Relaxed structures from a DFT study of CHCHCHCCH adsorbed on Si-terminated IrSi(011) (axes b < a < c)

They can include metastable forms and reference structures, such as a clean host or a free molecule. Learned potentials proposed many of the starting structures, and made any amorphous part.

A slab (C5H4Ir48Si48), relaxed in rev-vdW-DF2 with the first 48 atoms held:
105
Lattice="13.176 0 0 -5.5698 11.9409 0 0 0 25" pbc="T T F"
Si 6.923 2.416 6
Si -0.296 2.818 6
Si 2.237 5.401 6
Si 8.194 5.803 6
Si -2.449 8.386 6
Si 3.507 8.788 6
Si 6.04 11.371 6
Si -1.179 11.774 6
Ir 0.398 0.6 6.788
Ir 4.62 2.107 6.788
Ir 8.888 3.585 6.788
Ir -0.066 5.092 6.788
Ir 4.201 6.571 6.788
Ir 8.423 8.078 6.788
Ir -0.485 9.556 6.788
Ir 3.737 11.063 6.788
Ir 6.696 0.194 7.05
Ir 10.963 1.672 7.05
Ir 2.009 3.179 7.05
Ir 6.277 4.657 7.05
Ir -2.677 6.164 7.05
Ir 1.59 7.643 7.05
Ir 5.812 9.15 7.05
Ir -3.096 10.628 7.05
Si 2.703 0.961 7.837
Si 8.66 1.364 7.837
Si 11.193 3.947 7.837
Si 3.973 4.349 7.837
Si 6.506 6.932 7.837
Si -0.713 7.334 7.837
Si 1.82 9.917 7.837
Si 7.777 10.319 7.837
Si 12.434 0.724 8.916
Si 5.215 1.126 8.916
Si 7.747 3.709 8.916
Si 0.528 4.111 8.916
Si 3.061 6.694 8.916
Si 9.018 7.096 8.916
Si -1.625 9.68 8.916
Si 4.331 10.082 8.916
Ir 10.131 0.415 9.704
Ir 1.222 1.894 9.704
Ir 5.444 3.401 9.704
Ir 9.712 4.879 9.704
Ir 0.758 6.386 9.704
Ir 5.025 7.864 9.704
Ir -3.929 9.371 9.704
Ir 0.339 10.849 9.704
Ir -1.365 2.977 9.91
Ir 2.833 4.483 9.908
Ir -1.852 7.473 9.905
Ir 2.431 8.943 9.909
Ir 6.635 10.463 9.893
Ir -2.266 11.928 9.917
Ir 7.548 1.541 9.964
Ir 7.096 5.941 9.96
Si 3.493 2.273 10.736
Si 9.562 2.649 10.733
Si -1.169 5.255 10.746
Si 4.803 5.64 10.731
Si 7.303 8.256 10.715
Si 0.134 8.614 10.73
Si 2.638 11.223 10.716
Si -4.562 11.606 10.743
Si 8.588 5.078 11.814
Si 0.071 2.127 11.901
Si 6.053 2.498 11.851
Si 1.433 5.442 11.898
Si 3.944 8.051 11.919
Si -3.263 8.444 11.882
Si -0.817 11.066 11.883
Si 5.238 11.463 11.88
Ir 6.81 0.225 12.523
Ir -2.559 6.223 12.54
Ir 5.96 9.239 12.527
Ir 10.925 1.865 12.614
Ir 2.139 3.242 12.591
Ir 1.605 7.778 12.554
Ir -3.109 10.774 12.593
Ir 8.242 2.759 12.715
Ir 7.963 7.27 12.722
Ir 4.174 1.334 12.792
Ir -0.534 4.31 12.81
Ir 3.713 5.815 12.771
Ir -1.018 8.809 12.784
Ir 3.307 10.264 12.763
Ir 7.467 11.814 12.795
Ir 6.399 4.792 12.894
Si 9.084 0.59 13.438
Si 1.829 1.03 13.412
Si -0.3 6.585 13.403
Si 8.177 9.54 13.418
Si 0.966 9.975 13.38
Si 4.388 3.607 13.458
Si 10.276 4.051 13.564
Si 5.639 7.05 13.633
C 8.643 3.791 14.538
C 7.535 4.752 14.651
H 8.752 3.111 15.397
C 5.464 7.067 15.469
C 7.276 5.359 15.86
H 4.738 7.734 15.944
C 6.256 6.289 16.263
H 7.961 5.067 16.669
H 6.157 6.4 17.35

A slab (C5H4Ir48Si48), relaxed in rev-vdW-DF2 with the first 48 atoms held:
105
Lattice="13.176 0 0 -5.5698 11.9409 0 0 0 25" pbc="T T F"
Si 6.923 2.416 6
Si -0.296 2.818 6
Si 2.237 5.401 6
Si 8.194 5.803 6
Si -2.449 8.386 6
Si 3.507 8.788 6
Si 6.04 11.371 6
Si -1.179 11.774 6
Ir 0.398 0.6 6.788
Ir 4.62 2.107 6.788
Ir 8.888 3.585 6.788
Ir -0.066 5.092 6.788
Ir 4.201 6.571 6.788
Ir 8.423 8.078 6.788
Ir -0.485 9.556 6.788
Ir 3.737 11.063 6.788
Ir 6.696 0.194 7.05
Ir 10.963 1.672 7.05
Ir 2.009 3.179 7.05
Ir 6.277 4.657 7.05
Ir -2.677 6.164 7.05
Ir 1.59 7.643 7.05
Ir 5.812 9.15 7.05
Ir -3.096 10.628 7.05
Si 2.703 0.961 7.837
Si 8.66 1.364 7.837
Si 11.193 3.947 7.837
Si 3.973 4.349 7.837
Si 6.506 6.932 7.837
Si -0.713 7.334 7.837
Si 1.82 9.917 7.837
Si 7.777 10.319 7.837
Si 12.434 0.724 8.916
Si 5.215 1.126 8.916
Si 7.747 3.709 8.916
Si 0.528 4.111 8.916
Si 3.061 6.694 8.916
Si 9.018 7.096 8.916
Si -1.625 9.68 8.916
Si 4.331 10.082 8.916
Ir 10.131 0.415 9.704
Ir 1.222 1.894 9.704
Ir 5.444 3.401 9.704
Ir 9.712 4.879 9.704
Ir 0.758 6.386 9.704
Ir 5.025 7.864 9.704
Ir -3.929 9.371 9.704
Ir 0.339 10.849 9.704
Ir 7.526 1.506 9.921
Ir 2.844 4.5 9.923
Ir 7.103 5.952 9.918
Ir -1.855 7.484 9.866
Ir 6.64 10.462 9.909
Ir -2.257 11.93 9.914
Ir -1.366 2.977 9.951
Ir 2.409 8.928 9.986
Si -1.155 5.279 10.646
Si 3.531 2.266 10.724
Si 4.795 5.644 10.748
Si 7.314 8.243 10.711
Si 0.107 8.616 10.71
Si 2.617 11.242 10.74
Si -4.544 11.585 10.73
Si 9.501 2.638 10.791
Si 1.367 5.428 11.848
Si -3.243 8.443 11.849
Si 0.083 2.017 11.858
Si 6.152 2.466 11.9
Si 8.543 5.049 11.889
Si 3.853 8.056 11.887
Si -0.761 11.063 11.883
Si 5.221 11.424 11.887
Ir -2.569 6.19 12.351
Ir 2.147 3.201 12.503
Ir 5.939 9.199 12.542
Ir 6.85 0.265 12.623
Ir 10.932 1.761 12.606
Ir -0.569 4.143 12.649
Ir 6.215 4.819 12.555
Ir -3.071 10.755 12.579
Ir 7.978 7.268 12.746
Ir 4.188 1.296 12.784
Ir -0.984 8.797 12.778
Ir 3.268 10.226 12.763
Ir 7.486 11.769 12.79
Ir 8.389 2.889 12.869
Ir 1.555 7.603 12.898
Ir 3.666 5.855 13.028
Si 1.858 0.999 13.416
Si 4.374 3.567 13.407
Si 5.681 7.019 13.422
Si 8.212 9.535 13.395
Si 0.959 9.97 13.419
Si 9.089 0.582 13.451
Si -0.521 6.526 13.538
Si 10.34 4.132 13.625
C 2.418 6.799 14.563
C -1.395 4.129 14.832
C -0.348 5.106 14.761
H 3.065 7.529 15.07
H -1.208 3.248 15.462
C 0.866 4.971 15.532
C 1.999 5.747 15.464
H 2.745 5.536 16.242
H 0.865 4.18 16.293

A slab (C5H4Ir48Si48), relaxed in rev-vdW-DF2 with the first 48 atoms held:
105
Lattice="13.176 0 0 -5.5698 11.9409 0 0 0 25" pbc="T T F"
Si 6.923 2.416 6
Si -0.296 2.818 6
Si 2.237 5.401 6
Si 8.194 5.803 6
Si -2.449 8.386 6
Si 3.507 8.788 6
Si 6.04 11.371 6
Si -1.179 11.774 6
Ir 0.398 0.6 6.788
Ir 4.62 2.107 6.788
Ir 8.888 3.585 6.788
Ir -0.066 5.092 6.788
Ir 4.201 6.571 6.788
Ir 8.423 8.078 6.788
Ir -0.485 9.556 6.788
Ir 3.737 11.063 6.788
Ir 6.696 0.194 7.05
Ir 10.963 1.672 7.05
Ir 2.009 3.179 7.05
Ir 6.277 4.657 7.05
Ir -2.677 6.164 7.05
Ir 1.59 7.643 7.05
Ir 5.812 9.15 7.05
Ir -3.096 10.628 7.05
Si 2.703 0.961 7.837
Si 8.66 1.364 7.837
Si 11.193 3.947 7.837
Si 3.973 4.349 7.837
Si 6.506 6.932 7.837
Si -0.713 7.334 7.837
Si 1.82 9.917 7.837
Si 7.777 10.319 7.837
Si 12.434 0.724 8.916
Si 5.215 1.126 8.916
Si 7.747 3.709 8.916
Si 0.528 4.111 8.916
Si 3.061 6.694 8.916
Si 9.018 7.096 8.916
Si -1.625 9.68 8.916
Si 4.331 10.082 8.916
Ir 10.131 0.415 9.704
Ir 1.222 1.894 9.704
Ir 5.444 3.401 9.704
Ir 9.712 4.879 9.704
Ir 0.758 6.386 9.704
Ir 5.025 7.864 9.704
Ir -3.929 9.371 9.704
Ir 0.339 10.849 9.704
Ir 7.528 1.5 9.918
Ir -1.376 2.978 9.914
Ir 2.839 4.489 9.913
Ir -1.844 7.48 9.917
Ir 2.435 8.953 9.915
Ir -2.252 11.935 9.907
Ir 7.137 6.014 9.979
Ir 6.643 10.466 9.979
Si 3.513 2.273 10.748
Si 9.511 2.647 10.741
Si -1.17 5.255 10.74
Si 4.831 5.635 10.717
Si 0.143 8.614 10.741
Si -4.527 11.614 10.748
Si 7.308 8.292 10.769
Si 2.654 11.206 10.761
Si 0.127 2.151 11.89
Si 6.146 2.466 11.885
Si 8.59 5.085 11.875
Si 1.429 5.469 11.871
Si 3.925 8.126 11.853
Si -3.275 8.463 11.872
Si -0.757 11.076 11.879
Si 5.26 11.48 11.874
Ir 6.906 0.227 12.556
Ir 10.986 1.848 12.598
Ir 2.181 3.267 12.604
Ir 6.265 4.798 12.585
Ir -2.534 6.248 12.566
Ir 1.609 7.807 12.576
Ir -3.06 10.799 12.572
Ir 3.663 5.854 12.722
Ir 5.969 9.337 12.725
Ir 4.216 1.311 12.787
Ir 8.377 2.866 12.803
Ir -0.493 4.324 12.808
Ir 7.942 7.215 12.786
Ir -1.012 8.831 12.795
Ir 7.507 11.851 12.792
Ir 3.336 10.255 13.105
Si 9.105 0.666 13.439
Si 1.874 1.05 13.411
Si 4.418 3.606 13.413
Si 10.35 4.046 13.425
Si -0.277 6.607 13.412
Si 0.971 9.974 13.439
Si 5.598 6.965 13.498
Si 8.244 9.648 13.519
C 4.618 9.531 14.537
C 8.486 8.231 14.698
C 5.415 8.38 14.732
H -3.634 8.013 14.9
H 4.779 10.297 15.311
C 7.628 8.056 15.858
C 6.284 8.249 15.898
H 8.135 7.83 16.802
H 5.772 8.241 16.866

A slab (C5H4Ir48Si48), relaxed in rev-vdW-DF2 with the first 48 atoms held:
105
Lattice="13.176 0 0 -5.5698 11.9409 0 0 0 25" pbc="T T F"
Si 6.923 2.416 6
Si -0.296 2.818 6
Si 2.237 5.401 6
Si 8.194 5.803 6
Si -2.449 8.386 6
Si 3.507 8.788 6
Si 6.04 11.371 6
Si -1.179 11.774 6
Ir 0.398 0.6 6.788
Ir 4.62 2.107 6.788
Ir 8.888 3.585 6.788
Ir -0.066 5.092 6.788
Ir 4.201 6.571 6.788
Ir 8.423 8.078 6.788
Ir -0.485 9.556 6.788
Ir 3.737 11.063 6.788
Ir 6.696 0.194 7.05
Ir 10.963 1.672 7.05
Ir 2.009 3.179 7.05
Ir 6.277 4.657 7.05
Ir -2.677 6.164 7.05
Ir 1.59 7.643 7.05
Ir 5.812 9.15 7.05
Ir -3.096 10.628 7.05
Si 2.703 0.961 7.837
Si 8.66 1.364 7.837
Si 11.193 3.947 7.837
Si 3.973 4.349 7.837
Si 6.506 6.932 7.837
Si -0.713 7.334 7.837
Si 1.82 9.917 7.837
Si 7.777 10.319 7.837
Si 12.434 0.724 8.916
Si 5.215 1.126 8.916
Si 7.747 3.709 8.916
Si 0.528 4.111 8.916
Si 3.061 6.694 8.916
Si 9.018 7.096 8.916
Si -1.625 9.68 8.916
Si 4.331 10.082 8.916
Ir 10.131 0.415 9.704
Ir 1.222 1.894 9.704
Ir 5.444 3.401 9.704
Ir 9.712 4.879 9.704
Ir 0.758 6.386 9.704
Ir 5.025 7.864 9.704
Ir -3.929 9.371 9.704
Ir 0.339 10.849 9.704
Ir 3.314 -0.001 9.917
Ir 7.523 1.511 9.907
Ir -1.377 2.978 9.913
Ir 2.84 4.499 9.916
Ir 7.109 5.963 9.918
Ir 6.642 10.46 9.914
Ir -1.812 7.517 9.979
Ir 2.432 8.952 9.979
Si 3.501 2.279 10.742
Si 9.507 2.652 10.748
Si -1.181 5.268 10.718
Si 7.31 8.245 10.741
Si 2.624 11.255 10.747
Si -4.558 11.61 10.74
Si 4.789 5.649 10.76
Si 0.181 8.635 10.769
Si 0.108 2.115 11.872
Si 6.114 2.503 11.879
Si 8.57 5.12 11.885
Si 1.46 5.5 11.853
Si 3.936 8.127 11.874
Si -3.266 8.442 11.875
Si -0.759 11.058 11.872
Si 5.257 11.473 11.89
Ir 6.837 0.299 12.572
Ir 10.971 1.865 12.604
Ir 2.151 3.266 12.577
Ir 6.219 4.862 12.555
Ir -2.544 6.214 12.586
Ir 5.963 9.245 12.598
Ir -3.08 10.794 12.566
Ir -0.487 4.303 12.723
Ir 1.694 7.865 12.724
Ir 4.187 1.324 12.795
Ir 8.338 2.883 12.788
Ir 7.988 7.311 12.803
Ir -1.062 8.757 12.788
Ir 3.323 10.321 12.792
Ir 7.489 11.829 12.808
Ir 3.64 5.866 13.104
Si 9.091 0.65 13.411
Si 1.86 1.05 13.412
Si 4.385 3.604 13.439
Si 10.332 4.036 13.414
Si 5.687 7.04 13.439
Si 8.223 9.598 13.425
Si -0.298 6.526 13.499
Si 1.014 10.058 13.518
C 2.443 6.722 14.536
C 1.063 6.958 14.733
C -0.371 9.678 14.699
H -1.014 10.543 14.901
H 3.071 7.193 15.309
C 0.579 7.691 15.899
C -0.165 8.828 15.859
H -0.582 9.194 16.804
H 0.789 7.224 16.867

A slab (C5H4Ir48Si48), relaxed in rev-vdW-DF2 with the first 48 atoms held:
105
Lattice="13.176 0 0 -5.5698 11.9409 0 0 0 25" pbc="T T F"
Si 6.923 2.416 6
Si -0.296 2.818 6
Si 2.237 5.401 6
Si 8.194 5.803 6
Si -2.449 8.386 6
Si 3.507 8.788 6
Si 6.04 11.371 6
Si -1.179 11.774 6
Ir 0.398 0.6 6.788
Ir 4.62 2.107 6.788
Ir 8.888 3.585 6.788
Ir -0.066 5.092 6.788
Ir 4.201 6.571 6.788
Ir 8.423 8.078 6.788
Ir -0.485 9.556 6.788
Ir 3.737 11.063 6.788
Ir 6.696 0.194 7.05
Ir 10.963 1.672 7.05
Ir 2.009 3.179 7.05
Ir 6.277 4.657 7.05
Ir -2.677 6.164 7.05
Ir 1.59 7.643 7.05
Ir 5.812 9.15 7.05
Ir -3.096 10.628 7.05
Si 2.703 0.961 7.837
Si 8.66 1.364 7.837
Si 11.193 3.947 7.837
Si 3.973 4.349 7.837
Si 6.506 6.932 7.837
Si -0.713 7.334 7.837
Si 1.82 9.917 7.837
Si 7.777 10.319 7.837
Si 12.434 0.724 8.916
Si 5.215 1.126 8.916
Si 7.747 3.709 8.916
Si 0.528 4.111 8.916
Si 3.061 6.694 8.916
Si 9.018 7.096 8.916
Si -1.625 9.68 8.916
Si 4.331 10.082 8.916
Ir 10.131 0.415 9.704
Ir 1.222 1.894 9.704
Ir 5.444 3.401 9.704
Ir 9.712 4.879 9.704
Ir 0.758 6.386 9.704
Ir 5.025 7.864 9.704
Ir -3.929 9.371 9.704
Ir 0.339 10.849 9.704
Ir 7.517 1.51 9.915
Ir -1.382 2.967 9.912
Ir 2.837 4.481 9.921
Ir -1.857 7.467 9.912
Ir 6.641 10.452 9.939
Ir -2.253 11.929 9.898
Ir 7.131 5.99 9.962
Ir 2.441 8.983 9.972
Si 3.518 2.261 10.736
Si -1.19 5.25 10.734
Si 4.831 5.605 10.714
Si 7.342 8.251 10.739
Si 0.117 8.625 10.714
Si 2.593 11.283 10.726
Si -4.537 11.606 10.706
Si 9.509 2.642 10.756
Si 3.863 7.961 11.808
Si 5.191 11.425 11.789
Si 0.08 2.099 11.878
Si 6.145 2.398 11.909
Si 8.563 5.035 11.904
Si 1.402 5.396 11.879
Si -3.306 8.415 11.891
Si -0.753 11.053 11.882
Ir 1.534 7.715 12.528
Ir -3.088 10.769 12.521
Ir 10.967 1.768 12.591
Ir 2.135 3.196 12.576
Ir 6.257 4.736 12.556
Ir -2.591 6.202 12.578
Ir 5.826 9.244 12.633
Ir 6.886 0.199 12.652
Ir 3.232 10.09 12.674
Ir 7.444 11.77 12.727
Ir 4.176 1.27 12.777
Ir 8.381 2.783 12.815
Ir -0.543 4.27 12.783
Ir 3.652 5.775 12.766
Ir 7.887 7.244 12.846
Ir -1.046 8.797 12.756
Si 1.818 0.977 13.403
Si 4.398 3.534 13.418
Si 10.321 3.969 13.432
Si -0.327 6.552 13.404
Si 5.602 6.919 13.392
Si 0.926 9.93 13.449
Si 8.224 9.624 13.457
Si 9.182 0.466 13.582
C 5.269 9.917 14.5
C 4.086 10.748 14.546
C 8.085 8.415 14.851
H 8.994 7.995 15.292
H 3.474 10.633 15.455
C 5.818 9.323 15.665
C 6.992 8.575 15.777
H 5.273 9.494 16.602
H 7.18 8.168 16.778
